Relaxed structures from a DFT study of PtO2 adsorbed on Pt(111)

They can include metastable forms and reference structures, such as a clean host or a free molecule. Learned potentials proposed many of the starting structures, and made any amorphous part.

A slab (O2Pt77), relaxed in rev-vdW-DF2 with the first 38 atoms held:
79
Lattice="12.1874 0 0 -6.0937 10.5546 0 0 0 22.5" pbc="T T F"
Pt 0 0 6
Pt 4.811 0.555 6
Pt 9.622 1.111 6
Pt 2.245 1.667 6
Pt 7.056 2.222 6
Pt -0.321 2.777 6
Pt 4.49 3.333 6
Pt 9.301 3.889 6
Pt 1.924 4.444 6
Pt 6.735 5 6
Pt -0.641 5.555 6
Pt 4.169 6.111 6
Pt -3.207 6.666 6
Pt 1.604 7.222 6
Pt 6.414 7.777 6
Pt -0.962 8.333 6
Pt 3.849 8.888 6
Pt -3.528 9.444 6
Pt 1.283 9.999 6
Pt 3.207 0.37 8.283
Pt 8.018 0.926 8.283
Pt 0.641 1.481 8.283
Pt 5.452 2.037 8.283
Pt 10.263 2.592 8.283
Pt 2.886 3.148 8.283
Pt 7.697 3.703 8.283
Pt 0.321 4.259 8.283
Pt 5.132 4.814 8.283
Pt -2.245 5.37 8.283
Pt 2.566 5.925 8.283
Pt 7.377 6.481 8.283
Pt 0 7.036 8.283
Pt 4.811 7.592 8.283
Pt -2.566 8.147 8.283
Pt 2.245 8.703 8.283
Pt -5.132 9.258 8.283
Pt -0.321 9.814 8.283
Pt 4.49 10.369 8.283
Pt 1.604 0.173 10.534
Pt 11.23 1.284 10.525
Pt 8.666 2.412 10.531
Pt 1.294 2.956 10.535
Pt -1.262 4.065 10.53
Pt 8.352 5.176 10.533
Pt 0.984 5.739 10.53
Pt 5.772 6.29 10.536
Pt -1.586 6.843 10.524
Pt 3.209 7.395 10.535
Pt -4.169 7.946 10.531
Pt 5.442 9.067 10.533
Pt -1.929 9.624 10.534
Pt 6.415 0.74 10.565
Pt 3.856 1.862 10.568
Pt 6.082 3.518 10.566
Pt 3.554 4.597 10.61
Pt 0.658 8.542 10.599
Pt 2.857 10.177 10.597
Pt 4.732 0.422 12.765
Pt 9.697 1.109 12.826
Pt 2.221 1.645 12.817
Pt 7.21 2.273 12.76
Pt -0.295 2.767 12.836
Pt 9.372 3.913 12.831
Pt 1.899 4.446 12.848
Pt 6.77 5.031 12.812
Pt -0.617 5.543 12.83
Pt 4.178 6.15 12.849
Pt -3.192 6.655 12.832
Pt 1.621 7.181 12.848
Pt 6.423 7.77 12.836
Pt -0.972 8.263 12.829
Pt 3.887 8.87 12.845
Pt -3.568 9.398 12.832
Pt 6.101 10.54 12.836
Pt 4.445 3.407 12.974
Pt 1.327 9.939 12.989
Pt 5.925 1.412 14.864
O 4.802 2.915 14.862
O 0.962 10.459 14.867

A slab (O2Pt77), relaxed in rev-vdW-DF2 with the first 38 atoms held:
79
Lattice="12.1874 0 0 -6.0937 10.5546 0 0 0 22.5" pbc="T T F"
Pt 0 0 6
Pt 4.811 0.555 6
Pt 9.622 1.111 6
Pt 2.245 1.667 6
Pt 7.056 2.222 6
Pt -0.321 2.777 6
Pt 4.49 3.333 6
Pt 9.301 3.889 6
Pt 1.924 4.444 6
Pt 6.735 5 6
Pt -0.641 5.555 6
Pt 4.169 6.111 6
Pt -3.207 6.666 6
Pt 1.604 7.222 6
Pt 6.414 7.777 6
Pt -0.962 8.333 6
Pt 3.849 8.888 6
Pt -3.528 9.444 6
Pt 1.283 9.999 6
Pt 3.207 0.37 8.283
Pt 8.018 0.926 8.283
Pt 0.641 1.481 8.283
Pt 5.452 2.037 8.283
Pt 10.263 2.592 8.283
Pt 2.886 3.148 8.283
Pt 7.697 3.703 8.283
Pt 0.321 4.259 8.283
Pt 5.132 4.814 8.283
Pt -2.245 5.37 8.283
Pt 2.566 5.925 8.283
Pt 7.377 6.481 8.283
Pt 0 7.036 8.283
Pt 4.811 7.592 8.283
Pt -2.566 8.147 8.283
Pt 2.245 8.703 8.283
Pt -5.132 9.258 8.283
Pt -0.321 9.814 8.283
Pt 4.49 10.369 8.283
Pt 6.435 0.734 10.525
Pt 3.897 1.853 10.491
Pt 8.679 2.41 10.534
Pt 1.267 2.961 10.548
Pt 6.109 3.52 10.524
Pt -1.295 4.07 10.55
Pt 8.333 5.204 10.533
Pt 5.741 6.272 10.516
Pt -1.629 6.872 10.519
Pt 3.184 7.389 10.535
Pt 0.619 8.515 10.537
Pt 5.43 9.07 10.548
Pt 2.89 10.179 10.538
Pt 1.587 0.182 10.551
Pt 3.477 4.609 10.604
Pt 0.944 5.724 10.562
Pt -4.189 7.983 10.561
Pt -1.97 9.634 10.607
Pt 11.252 1.294 10.655
Pt 2.499 1.7 12.66
Pt 9.58 1.109 12.84
Pt 7.088 2.232 12.836
Pt 4.597 3.362 12.849
Pt 9.233 3.943 12.837
Pt 6.741 5.01 12.838
Pt -0.716 5.66 12.8
Pt -3.24 6.711 12.848
Pt 1.57 7.211 12.836
Pt 6.367 7.683 12.793
Pt 3.772 8.83 12.834
Pt 1.294 9.992 12.838
Pt 4.931 0.558 12.851
Pt -0.444 2.883 12.888
Pt 4.144 6.097 12.854
Pt -0.964 8.354 12.858
Pt 5.999 10.421 12.892
Pt 1.96 4.403 12.955
Pt -3.49 9.513 12.96
O 0.742 3.469 14.528
O -4.894 10.142 14.537
Pt 1.044 1.535 14.704

A slab (O2Pt77), relaxed in rev-vdW-DF2 with the first 38 atoms held:
79
Lattice="12.1874 0 0 -6.0937 10.5546 0 0 0 22.5" pbc="T T F"
Pt 0 0 6
Pt 4.811 0.555 6
Pt 9.622 1.111 6
Pt 2.245 1.667 6
Pt 7.056 2.222 6
Pt -0.321 2.777 6
Pt 4.49 3.333 6
Pt 9.301 3.889 6
Pt 1.924 4.444 6
Pt 6.735 5 6
Pt -0.641 5.555 6
Pt 4.169 6.111 6
Pt -3.207 6.666 6
Pt 1.604 7.222 6
Pt 6.414 7.777 6
Pt -0.962 8.333 6
Pt 3.849 8.888 6
Pt -3.528 9.444 6
Pt 1.283 9.999 6
Pt 3.207 0.37 8.283
Pt 8.018 0.926 8.283
Pt 0.641 1.481 8.283
Pt 5.452 2.037 8.283
Pt 10.263 2.592 8.283
Pt 2.886 3.148 8.283
Pt 7.697 3.703 8.283
Pt 0.321 4.259 8.283
Pt 5.132 4.814 8.283
Pt -2.245 5.37 8.283
Pt 2.566 5.925 8.283
Pt 7.377 6.481 8.283
Pt 0 7.036 8.283
Pt 4.811 7.592 8.283
Pt -2.566 8.147 8.283
Pt 2.245 8.703 8.283
Pt -5.132 9.258 8.283
Pt -0.321 9.814 8.283
Pt 4.49 10.369 8.283
Pt 1.61 0.173 10.533
Pt 6.414 0.747 10.533
Pt 3.846 1.86 10.524
Pt 8.651 2.401 10.533
Pt 6.09 3.531 10.53
Pt 3.517 4.635 10.529
Pt 8.346 5.185 10.525
Pt 0.969 5.74 10.537
Pt 5.773 6.298 10.535
Pt -1.597 6.841 10.533
Pt -4.16 7.96 10.534
Pt 0.644 8.515 10.537
Pt -1.912 9.631 10.529
Pt 11.226 1.29 10.564
Pt 1.254 2.955 10.599
Pt -1.264 4.044 10.597
Pt 3.221 7.438 10.608
Pt 5.44 9.064 10.568
Pt 2.894 10.166 10.567
Pt 4.82 0.57 12.836
Pt 9.508 1.219 12.761
Pt 2.313 1.68 12.832
Pt 7.002 2.267 12.834
Pt 4.497 3.347 12.833
Pt 9.268 3.952 12.831
Pt 1.954 4.467 12.843
Pt 6.739 5.018 12.839
Pt -0.642 5.602 12.84
Pt 4.187 6.076 12.839
Pt -3.194 6.677 12.838
Pt 1.576 7.209 12.845
Pt 6.453 7.757 12.818
Pt -0.956 8.345 12.836
Pt -3.458 9.43 12.834
Pt 1.246 10.015 12.815
Pt -5.936 10.54 12.763
Pt -0.299 2.845 12.981
Pt 3.816 8.805 12.976
Pt 10.895 0.536 14.864
O -0.539 2.265 14.862
O 4.053 9.371 14.861
